Relaxed structures from a DFT study of O3 adsorbed on hydroxylated monoclinic HfO2(001), with 7.6 bridging OH per nm²

They can include metastable forms and reference structures, such as a clean host or a free molecule. Learned potentials proposed many of the starting structures, and made any amorphous part.

A slab (H16Hf32O75), relaxed in r2SCAN+rVV10 with the first 36 atoms held:
123
Lattice="10.179 0 0 0 10.3684 0 0 0 28" pbc="T T F"
H 3.292 1.962 5
H 8.381 1.962 5.001
H 3.289 7.146 5
H 8.379 7.145 5
O 3.831 1.323 5.473
O 8.92 1.323 5.473
O 3.829 6.508 5.472
O 8.919 6.507 5.472
H 0.565 0.193 5.641
H 5.654 0.192 5.641
H 0.564 5.377 5.64
H 5.653 5.374 5.643
O 4.339 3.885 5.775
O 9.429 3.885 5.775
O 4.34 9.069 5.774
O 9.429 9.069 5.774
O 1.188 0.791 6.1
O 6.277 0.791 6.099
O 1.187 5.975 6.099
O 6.276 5.973 6.1
Hf 2.993 4.966 6.691
Hf 8.083 4.966 6.691
Hf 2.994 10.15 6.691
Hf 8.083 10.15 6.691
Hf 5.069 2.405 6.925
Hf 10.159 2.406 6.925
Hf 5.069 7.59 6.924
Hf 10.158 7.59 6.924
O 1.733 3.438 7.218
O 6.823 3.437 7.218
O 1.733 8.621 7.218
O 6.823 8.621 7.218
O 3.591 1.225 8.029
O 8.681 1.225 8.029
O 3.591 6.409 8.028
O 8.681 6.409 8.028
O 4.036 3.888 8.312
O 9.122 3.887 8.315
O 4.034 9.071 8.311
O 9.123 9.071 8.31
O 0.815 1.645 8.834
O 5.904 1.643 8.834
O 0.813 6.829 8.835
O 5.905 6.826 8.835
Hf 2.464 2.772 9.202
Hf 7.55 2.774 9.204
Hf 2.463 7.954 9.2
Hf 7.553 7.956 9.203
Hf 4.697 0.218 9.654
Hf 9.789 0.218 9.653
Hf 4.704 5.4 9.658
Hf 9.789 5.402 9.656
O 1.301 4.264 9.94
O 1.297 9.442 9.943
O 6.384 9.44 9.946
O 6.389 4.259 9.955
O 3.13 1.327 10.595
O 8.217 1.328 10.597
O 3.132 6.511 10.599
O 8.217 6.511 10.604
O 3.626 3.839 10.876
O 8.712 3.842 10.885
O 3.619 9.022 10.875
O 8.71 9.023 10.871
O 0.357 0.899 11.529
O 5.454 0.907 11.528
O 0.361 6.085 11.533
O 5.453 6.088 11.54
Hf 2.053 4.943 11.817
Hf 7.153 4.952 11.835
Hf 2.052 10.131 11.816
Hf 7.146 10.137 11.813
Hf 4.296 2.402 12.27
Hf 9.376 2.399 12.274
Hf 4.276 7.579 12.27
Hf 9.375 7.581 12.273
O 0.876 3.482 12.599
O 5.964 3.505 12.63
O 0.853 8.697 12.625
O 5.934 8.701 12.627
O 2.724 1.274 13.163
O 7.797 1.286 13.172
O 2.699 6.461 13.173
O 7.797 6.471 13.192
O 3.179 3.943 13.435
O 3.164 9.125 13.439
O 8.252 9.139 13.425
O 8.282 3.958 13.466
O 10.099 1.736 14.255
O 5.006 1.755 14.269
O 4.981 6.946 14.269
O 10.077 6.952 14.253
Hf 1.688 2.74 14.521
Hf 6.773 2.762 14.548
Hf 1.671 7.945 14.547
Hf 6.743 7.964 14.524
Hf 3.751 0.21 14.786
Hf 8.838 0.208 14.785
Hf 3.731 5.395 14.792
Hf 8.843 5.417 14.842
O 0.498 4.368 15.254
O 5.554 4.392 15.329
O 0.48 9.581 15.345
O 5.576 9.593 15.345
O 2.404 1.282 15.713
O 7.494 1.284 15.721
O 7.361 6.443 15.708
O 2.389 6.481 15.725
H 1.079 4.938 15.791
H 6.17 5.025 15.759
H 1.104 10.191 15.791
H 6.201 10.207 15.785
O 2.903 3.842 15.995
O 7.993 3.848 16.017
O 2.925 9.03 15.994
O 8.019 8.993 15.966
H 3.439 3.2 16.466
H 8.523 3.222 16.515
H 3.456 8.382 16.462
H 8.569 8.378 16.46
O 9.527 6.509 16.887
O 9.615 6.011 18.087
O 9.712 4.768 18.186

A slab (H16Hf32O75), relaxed in r2SCAN+rVV10 with the first 36 atoms held:
123
Lattice="10.179 0 0 0 10.3684 0 0 0 28" pbc="T T F"
H 3.292 1.962 5
H 8.381 1.962 5.001
H 3.289 7.146 5
H 8.379 7.145 5
O 3.831 1.323 5.473
O 8.92 1.323 5.473
O 3.829 6.508 5.472
O 8.919 6.507 5.472
H 0.565 0.193 5.641
H 5.654 0.192 5.641
H 0.564 5.377 5.64
H 5.653 5.374 5.643
O 4.339 3.885 5.775
O 9.429 3.885 5.775
O 4.34 9.069 5.774
O 9.429 9.069 5.774
O 1.188 0.791 6.1
O 6.277 0.791 6.099
O 1.187 5.975 6.099
O 6.276 5.973 6.1
Hf 2.993 4.966 6.691
Hf 8.083 4.966 6.691
Hf 2.994 10.15 6.691
Hf 8.083 10.15 6.691
Hf 5.069 2.405 6.925
Hf 10.159 2.406 6.925
Hf 5.069 7.59 6.924
Hf 10.158 7.59 6.924
O 1.733 3.438 7.218
O 6.823 3.437 7.218
O 1.733 8.621 7.218
O 6.823 8.621 7.218
O 3.591 1.225 8.029
O 8.681 1.225 8.029
O 3.591 6.409 8.028
O 8.681 6.409 8.028
O 4.036 3.887 8.312
O 9.122 3.887 8.315
O 4.034 9.071 8.31
O 9.123 9.071 8.31
O 0.815 1.644 8.834
O 5.904 1.643 8.833
O 0.814 6.828 8.835
O 5.905 6.826 8.835
Hf 2.464 2.771 9.202
Hf 7.55 2.773 9.204
Hf 2.463 7.954 9.2
Hf 7.553 7.956 9.203
Hf 4.697 0.218 9.654
Hf 9.789 0.218 9.654
Hf 4.704 5.4 9.657
Hf 9.788 5.402 9.656
O 1.3 4.262 9.941
O 1.296 9.442 9.944
O 6.384 9.441 9.946
O 6.389 4.258 9.955
O 3.129 1.327 10.595
O 8.217 1.328 10.597
O 3.132 6.51 10.597
O 8.217 6.511 10.602
O 3.626 3.838 10.876
O 8.712 3.841 10.885
O 3.619 9.022 10.874
O 8.71 9.023 10.871
O 0.358 0.901 11.53
O 5.454 0.907 11.528
O 0.362 6.086 11.532
O 5.454 6.088 11.538
Hf 2.053 4.942 11.817
Hf 7.152 4.951 11.835
Hf 2.052 10.131 11.816
Hf 7.146 10.137 11.814
Hf 4.296 2.401 12.272
Hf 9.375 2.399 12.276
Hf 4.275 7.578 12.268
Hf 9.375 7.58 12.273
O 0.873 3.487 12.606
O 5.963 3.505 12.631
O 0.853 8.696 12.625
O 5.934 8.701 12.625
O 2.723 1.275 13.165
O 7.798 1.284 13.173
O 2.7 6.46 13.169
O 7.797 6.471 13.188
O 3.177 3.943 13.435
O 3.165 9.126 13.437
O 8.252 9.139 13.424
O 8.281 3.954 13.466
O 10.099 1.736 14.258
O 5.008 1.755 14.271
O 4.98 6.945 14.264
O 10.079 6.947 14.254
Hf 1.687 2.741 14.526
Hf 1.673 7.943 14.546
Hf 6.741 7.963 14.52
Hf 6.774 2.764 14.551
Hf 3.751 0.209 14.786
Hf 8.84 0.205 14.787
Hf 3.734 5.394 14.791
Hf 8.842 5.417 14.839
O 0.491 4.361 15.282
O 5.556 4.391 15.329
O 0.483 9.579 15.343
O 5.576 9.593 15.342
O 2.404 1.281 15.714
O 7.502 1.288 15.722
O 7.346 6.433 15.699
O 2.386 6.473 15.719
H 1.087 4.957 15.777
H 6.173 5.031 15.751
H 1.107 10.187 15.792
H 6.202 10.202 15.787
O 2.909 3.839 15.993
O 8.001 3.851 16.03
O 2.926 9.026 15.99
O 8.02 8.986 15.959
H 3.448 3.199 16.463
H 8.536 3.182 16.465
H 3.449 8.384 16.475
H 8.528 8.387 16.514
O 9.457 6.4 16.91
O 9.462 5.63 17.963
O 9.322 6.203 19.06

A slab (H16Hf32O75), relaxed in r2SCAN+rVV10 with the first 36 atoms held:
123
Lattice="10.179 0 0 0 10.3684 0 0 0 28" pbc="T T F"
H 3.292 1.962 5
H 8.381 1.962 5.001
H 3.289 7.146 5
H 8.379 7.145 5
O 3.831 1.323 5.473
O 8.92 1.323 5.473
O 3.829 6.508 5.472
O 8.919 6.507 5.472
H 0.565 0.193 5.641
H 5.654 0.192 5.641
H 0.564 5.377 5.64
H 5.653 5.374 5.643
O 4.339 3.885 5.775
O 9.429 3.885 5.775
O 4.34 9.069 5.774
O 9.429 9.069 5.774
O 1.188 0.791 6.1
O 6.277 0.791 6.099
O 1.187 5.975 6.099
O 6.276 5.973 6.1
Hf 2.993 4.966 6.691
Hf 8.083 4.966 6.691
Hf 2.994 10.15 6.691
Hf 8.083 10.15 6.691
Hf 5.069 2.405 6.925
Hf 10.159 2.406 6.925
Hf 5.069 7.59 6.924
Hf 10.158 7.59 6.924
O 1.733 3.438 7.218
O 6.823 3.437 7.218
O 1.733 8.621 7.218
O 6.823 8.621 7.218
O 3.591 1.225 8.029
O 8.681 1.225 8.029
O 3.591 6.409 8.028
O 8.681 6.409 8.028
O 4.036 3.887 8.312
O 9.122 3.887 8.315
O 4.034 9.071 8.31
O 9.123 9.071 8.31
O 0.816 1.644 8.834
O 5.905 1.643 8.834
O 0.814 6.828 8.835
O 5.905 6.826 8.835
Hf 2.464 2.772 9.202
Hf 7.55 2.773 9.204
Hf 2.463 7.954 9.2
Hf 7.553 7.956 9.203
Hf 4.698 0.218 9.654
Hf 9.789 0.218 9.654
Hf 4.704 5.4 9.658
Hf 9.789 5.402 9.656
O 1.3 4.262 9.941
O 1.297 9.442 9.944
O 6.384 9.441 9.946
O 6.389 4.258 9.955
O 3.13 1.327 10.595
O 8.217 1.328 10.598
O 3.132 6.511 10.597
O 8.217 6.511 10.602
O 3.626 3.838 10.876
O 8.712 3.841 10.886
O 3.619 9.023 10.874
O 8.71 9.023 10.871
O 0.359 0.902 11.529
O 5.454 0.908 11.528
O 0.362 6.086 11.531
O 5.454 6.088 11.539
Hf 2.053 4.942 11.817
Hf 7.153 4.951 11.835
Hf 2.052 10.132 11.816
Hf 7.147 10.138 11.814
Hf 4.296 2.402 12.272
Hf 9.375 2.399 12.276
Hf 4.276 7.579 12.267
Hf 9.376 7.581 12.272
O 0.872 3.489 12.607
O 5.963 3.506 12.631
O 0.853 8.697 12.626
O 5.934 8.702 12.625
O 2.724 1.276 13.164
O 7.798 1.284 13.174
O 2.7 6.461 13.17
O 7.798 6.471 13.188
O 3.177 3.943 13.435
O 3.165 9.126 13.437
O 8.252 9.139 13.425
O 8.281 3.953 13.467
O 10.1 1.735 14.257
O 5.008 1.755 14.271
O 4.981 6.945 14.264
O 10.081 6.945 14.251
Hf 1.687 2.741 14.526
Hf 1.673 7.943 14.546
Hf 6.742 7.963 14.52
Hf 6.774 2.765 14.552
Hf 3.751 0.21 14.786
Hf 8.84 0.205 14.787
Hf 3.734 5.395 14.791
Hf 8.842 5.417 14.838
O 0.489 4.357 15.285
O 5.556 4.392 15.33
O 0.483 9.579 15.344
O 5.576 9.592 15.342
O 2.403 1.281 15.714
O 7.503 1.29 15.722
O 7.347 6.433 15.699
O 2.387 6.474 15.72
H 1.081 4.947 15.79
H 6.172 5.032 15.752
H 1.107 10.187 15.791
H 6.2 10.2 15.79
O 2.909 3.84 15.993
O 8 3.854 16.031
O 2.926 9.027 15.989
O 8.019 8.987 15.96
H 3.449 3.201 16.464
H 8.534 3.186 16.47
H 3.448 8.387 16.477
H 8.528 8.388 16.515
O 9.467 6.415 16.897
O 9.453 5.665 17.965
O 9.309 6.261 19.049

A slab (H16Hf32O75), relaxed in r2SCAN+rVV10 with the first 36 atoms held:
123
Lattice="10.179 0 0 0 10.3684 0 0 0 28" pbc="T T F"
H 3.292 1.962 5
H 8.381 1.962 5.001
H 3.289 7.146 5
H 8.379 7.145 5
O 3.831 1.323 5.473
O 8.92 1.323 5.473
O 3.829 6.508 5.472
O 8.919 6.507 5.472
H 0.565 0.193 5.641
H 5.654 0.192 5.641
H 0.564 5.377 5.64
H 5.653 5.374 5.643
O 4.339 3.885 5.775
O 9.429 3.885 5.775
O 4.34 9.069 5.774
O 9.429 9.069 5.774
O 1.188 0.791 6.1
O 6.277 0.791 6.099
O 1.187 5.975 6.099
O 6.276 5.973 6.1
Hf 2.993 4.966 6.691
Hf 8.083 4.966 6.691
Hf 2.994 10.15 6.691
Hf 8.083 10.15 6.691
Hf 5.069 2.405 6.925
Hf 10.159 2.406 6.925
Hf 5.069 7.59 6.924
Hf 10.158 7.59 6.924
O 1.733 3.438 7.218
O 6.823 3.437 7.218
O 1.733 8.621 7.218
O 6.823 8.621 7.218
O 3.591 1.225 8.029
O 8.681 1.225 8.029
O 3.591 6.409 8.028
O 8.681 6.409 8.028
O 4.034 3.886 8.31
O 9.123 3.887 8.311
O 4.033 9.071 8.314
O 9.125 9.072 8.312
O 0.816 1.642 8.835
O 5.903 1.644 8.835
O 0.815 6.827 8.834
O 5.904 6.829 8.834
Hf 2.464 2.772 9.203
Hf 7.553 2.77 9.201
Hf 2.46 7.957 9.204
Hf 7.553 7.956 9.201
Hf 4.699 0.217 9.656
Hf 9.794 0.216 9.658
Hf 4.699 5.402 9.653
Hf 9.787 5.402 9.653
O 1.295 4.256 9.946
O 6.387 4.258 9.943
O 6.391 9.448 9.939
O 1.3 9.443 9.955
O 3.128 1.327 10.604
O 8.222 1.326 10.599
O 3.128 6.512 10.597
O 8.219 6.511 10.594
O 3.62 3.838 10.872
O 8.709 3.838 10.875
O 3.623 9.026 10.884
O 8.716 9.023 10.875
O 0.364 0.903 11.54
O 5.451 0.901 11.533
O 0.364 6.091 11.527
O 5.448 6.084 11.528
Hf 7.141 4.947 11.816
Hf 2.056 4.952 11.813
Hf 2.064 10.136 11.836
Hf 7.143 10.127 11.817
Hf 4.286 2.396 12.274
Hf 9.366 2.394 12.27
Hf 4.287 7.583 12.273
Hf 9.386 7.586 12.27
O 0.845 3.517 12.627
O 5.943 3.512 12.625
O 0.875 8.688 12.629
O 5.966 8.666 12.599
O 2.708 1.286 13.192
O 7.789 1.276 13.173
O 2.708 6.469 13.172
O 7.814 6.458 13.163
O 8.254 3.941 13.439
O 3.162 3.954 13.425
O 8.269 9.127 13.434
O 3.193 9.142 13.466
O 4.989 1.767 14.252
O 10.071 1.761 14.269
O 5.011 6.919 14.253
O 10.097 6.939 14.268
Hf 1.654 2.779 14.524
Hf 6.761 2.761 14.547
Hf 1.684 7.946 14.548
Hf 6.778 7.923 14.52
Hf 3.754 0.232 14.843
Hf 8.821 0.211 14.792
Hf 3.749 5.392 14.785
Hf 8.842 5.393 14.786
O 0.488 4.409 15.345
O 5.571 4.396 15.345
O 5.588 9.55 15.254
O 0.465 9.577 15.328
O 2.274 1.26 15.709
O 7.48 1.296 15.726
O 2.405 6.469 15.72
O 7.494 6.466 15.713
H 1.113 5.023 15.785
H 6.194 5.006 15.79
H 6.17 10.116 15.794
H 1.082 10.207 15.761
O 2.93 3.81 15.966
O 8.015 3.845 15.993
O 2.903 9.032 16.017
O 7.992 9.025 15.994
H 3.481 3.194 16.461
H 8.544 3.196 16.463
H 3.436 8.407 16.514
H 8.526 8.384 16.468
O 4.452 1.323 16.885
O 4.541 0.822 18.083
O 4.635 9.948 18.181

A slab (H16Hf32O75), relaxed in r2SCAN+rVV10 with the first 36 atoms held:
123
Lattice="10.179 0 0 0 10.3684 0 0 0 28" pbc="T T F"
H 3.292 1.962 5
H 8.381 1.962 5.001
H 3.289 7.146 5
H 8.379 7.145 5
O 3.831 1.323 5.473
O 8.92 1.323 5.473
O 3.829 6.508 5.472
O 8.919 6.507 5.472
H 0.565 0.193 5.641
H 5.654 0.192 5.641
H 0.564 5.377 5.64
H 5.653 5.374 5.643
O 4.339 3.885 5.775
O 9.429 3.885 5.775
O 4.34 9.069 5.774
O 9.429 9.069 5.774
O 1.188 0.791 6.1
O 6.277 0.791 6.099
O 1.187 5.975 6.099
O 6.276 5.973 6.1
Hf 2.993 4.966 6.691
Hf 8.083 4.966 6.691
Hf 2.994 10.15 6.691
Hf 8.083 10.15 6.691
Hf 5.069 2.405 6.925
Hf 10.159 2.406 6.925
Hf 5.069 7.59 6.924
Hf 10.158 7.59 6.924
O 1.733 3.438 7.218
O 6.823 3.437 7.218
O 1.733 8.621 7.218
O 6.823 8.621 7.218
O 3.591 1.225 8.029
O 8.681 1.225 8.029
O 3.591 6.409 8.028
O 8.681 6.409 8.028
O 4.034 3.887 8.311
O 9.123 3.887 8.311
O 4.036 9.072 8.312
O 9.122 9.071 8.314
O 0.814 1.644 8.835
O 5.906 1.641 8.835
O 0.815 6.828 8.833
O 5.904 6.828 8.833
Hf 2.463 2.771 9.201
Hf 7.553 2.772 9.203
Hf 2.463 7.955 9.201
Hf 7.55 7.957 9.204
Hf 4.704 0.216 9.658
Hf 9.789 0.218 9.656
Hf 4.697 5.402 9.653
Hf 9.789 5.402 9.653
O 1.296 4.258 9.944
O 6.384 4.257 9.946
O 1.3 9.446 9.941
O 6.389 9.442 9.955
O 3.132 1.327 10.598
O 8.217 1.327 10.603
O 3.13 6.511 10.595
O 8.217 6.512 10.597
O 3.619 3.839 10.874
O 8.71 3.839 10.872
O 3.626 9.023 10.876
O 8.712 9.026 10.885
O 0.362 0.902 11.531
O 5.454 0.904 11.538
O 0.359 6.086 11.529
O 5.454 6.092 11.528
Hf 2.052 4.948 11.816
Hf 7.146 4.954 11.813
Hf 2.053 10.127 11.817
Hf 7.153 10.136 11.835
Hf 4.276 2.394 12.268
Hf 9.375 2.397 12.272
Hf 4.296 7.586 12.271
Hf 9.375 7.584 12.275
O 0.853 3.513 12.626
O 5.934 3.518 12.625
O 0.872 8.673 12.607
O 5.963 8.691 12.632
O 2.7 1.277 13.17
O 7.798 1.287 13.188
O 2.724 6.46 13.164
O 7.798 6.469 13.173
O 3.165 3.942 13.437
O 8.252 3.955 13.424
O 3.177 9.128 13.435
O 8.281 9.138 13.467
O 4.981 1.762 14.264
O 10.08 1.763 14.254
O 5.008 6.94 14.271
O 10.099 6.921 14.258
Hf 1.673 2.76 14.546
Hf 6.742 2.78 14.52
Hf 1.687 7.927 14.526
Hf 6.774 7.95 14.551
Hf 3.735 0.21 14.791
Hf 8.842 0.234 14.839
Hf 3.751 5.395 14.786
Hf 8.84 5.39 14.786
O 0.483 4.395 15.344
O 5.576 4.409 15.343
O 0.491 9.545 15.283
O 5.556 9.577 15.332
O 2.386 1.29 15.719
O 7.346 1.25 15.698
O 2.404 6.466 15.714
O 7.503 6.474 15.722
H 1.106 5.003 15.792
H 6.201 5.017 15.789
H 1.086 10.14 15.78
H 6.173 10.216 15.753
O 2.926 3.843 15.99
O 8.019 3.803 15.96
O 2.909 9.025 15.993
O 8.001 9.038 16.031
H 3.45 3.201 16.474
H 8.53 3.204 16.511
H 3.448 8.385 16.463
H 8.535 8.369 16.467
O 9.461 1.229 16.903
O 9.461 0.473 17.967
O 9.322 1.063 19.055

A slab (H16Hf32O75), relaxed in r2SCAN+rVV10 with the first 36 atoms held:
123
Lattice="10.179 0 0 0 10.3684 0 0 0 28" pbc="T T F"
H 3.292 1.962 5
H 8.381 1.962 5.001
H 3.289 7.146 5
H 8.379 7.145 5
O 3.831 1.323 5.473
O 8.92 1.323 5.473
O 3.829 6.508 5.472
O 8.919 6.507 5.472
H 0.565 0.193 5.641
H 5.654 0.192 5.641
H 0.564 5.377 5.64
H 5.653 5.374 5.643
O 4.339 3.885 5.775
O 9.429 3.885 5.775
O 4.34 9.069 5.774
O 9.429 9.069 5.774
O 1.188 0.791 6.1
O 6.277 0.791 6.099
O 1.187 5.975 6.099
O 6.276 5.973 6.1
Hf 2.993 4.966 6.691
Hf 8.083 4.966 6.691
Hf 2.994 10.15 6.691
Hf 8.083 10.15 6.691
Hf 5.069 2.405 6.925
Hf 10.159 2.406 6.925
Hf 5.069 7.59 6.924
Hf 10.158 7.59 6.924
O 1.733 3.438 7.218
O 6.823 3.437 7.218
O 1.733 8.621 7.218
O 6.823 8.621 7.218
O 3.591 1.225 8.029
O 8.681 1.225 8.029
O 3.591 6.409 8.028
O 8.681 6.409 8.028
O 4.034 3.887 8.311
O 9.123 3.886 8.31
O 4.036 9.072 8.312
O 9.122 9.071 8.315
O 0.814 1.643 8.835
O 5.906 1.641 8.834
O 0.816 6.827 8.833
O 5.904 6.827 8.833
Hf 2.463 2.77 9.201
Hf 7.553 2.772 9.203
Hf 2.463 7.955 9.201
Hf 7.549 7.958 9.204
Hf 4.705 0.216 9.658
Hf 9.788 0.218 9.656
Hf 4.697 5.403 9.653
Hf 9.789 5.402 9.653
O 1.296 4.257 9.944
O 6.383 4.256 9.946
O 1.299 9.445 9.942
O 6.389 9.441 9.957
O 3.132 1.327 10.598
O 8.217 1.327 10.605
O 3.129 6.511 10.595
O 8.217 6.512 10.597
O 3.619 3.839 10.875
O 8.71 3.838 10.871
O 3.626 9.023 10.877
O 8.712 9.026 10.886
O 0.363 0.903 11.53
O 5.455 0.905 11.538
O 0.359 6.087 11.528
O 5.455 6.094 11.526
Hf 2.051 4.947 11.817
Hf 7.147 4.956 11.811
Hf 2.053 10.126 11.817
Hf 7.153 10.136 11.838
Hf 4.274 2.393 12.267
Hf 9.375 2.395 12.273
Hf 4.296 7.586 12.272
Hf 9.376 7.584 12.276
O 0.851 3.514 12.626
O 5.932 3.521 12.625
O 0.871 8.674 12.608
O 5.962 8.691 12.634
O 2.701 1.276 13.17
O 7.795 1.287 13.195
O 2.723 6.459 13.164
O 7.799 6.469 13.173
O 3.164 3.94 13.438
O 8.25 3.957 13.421
O 3.177 9.126 13.436
O 8.283 9.137 13.468
O 10.081 1.759 14.249
O 4.985 1.758 14.262
O 5.009 6.936 14.268
O 10.1 6.917 14.256
Hf 1.673 2.758 14.549
Hf 6.737 2.789 14.513
Hf 1.686 7.926 14.527
Hf 6.776 7.945 14.55
Hf 3.734 0.209 14.792
Hf 8.846 0.232 14.845
Hf 3.75 5.395 14.786
Hf 8.842 5.387 14.786
O 0.484 4.394 15.345
O 5.577 4.412 15.341
O 0.487 9.54 15.287
O 5.551 9.566 15.334
O 7.329 1.245 15.702
O 2.394 1.295 15.72
O 2.405 6.468 15.714
O 7.5 6.465 15.721
H 1.106 4.999 15.798
H 6.203 5.025 15.782
H 1.074 10.12 15.809
H 6.164 10.189 15.78
O 2.927 3.845 15.991
O 8.023 3.79 15.951
O 2.904 9.027 15.994
O 7.993 9.033 16.026
H 3.444 3.203 16.482
H 8.531 3.191 16.509
H 3.44 8.388 16.469
H 8.519 8.379 16.492
O 9.403 1.249 16.863
O 9.325 0.505 17.978
O 9.117 1.158 19.026
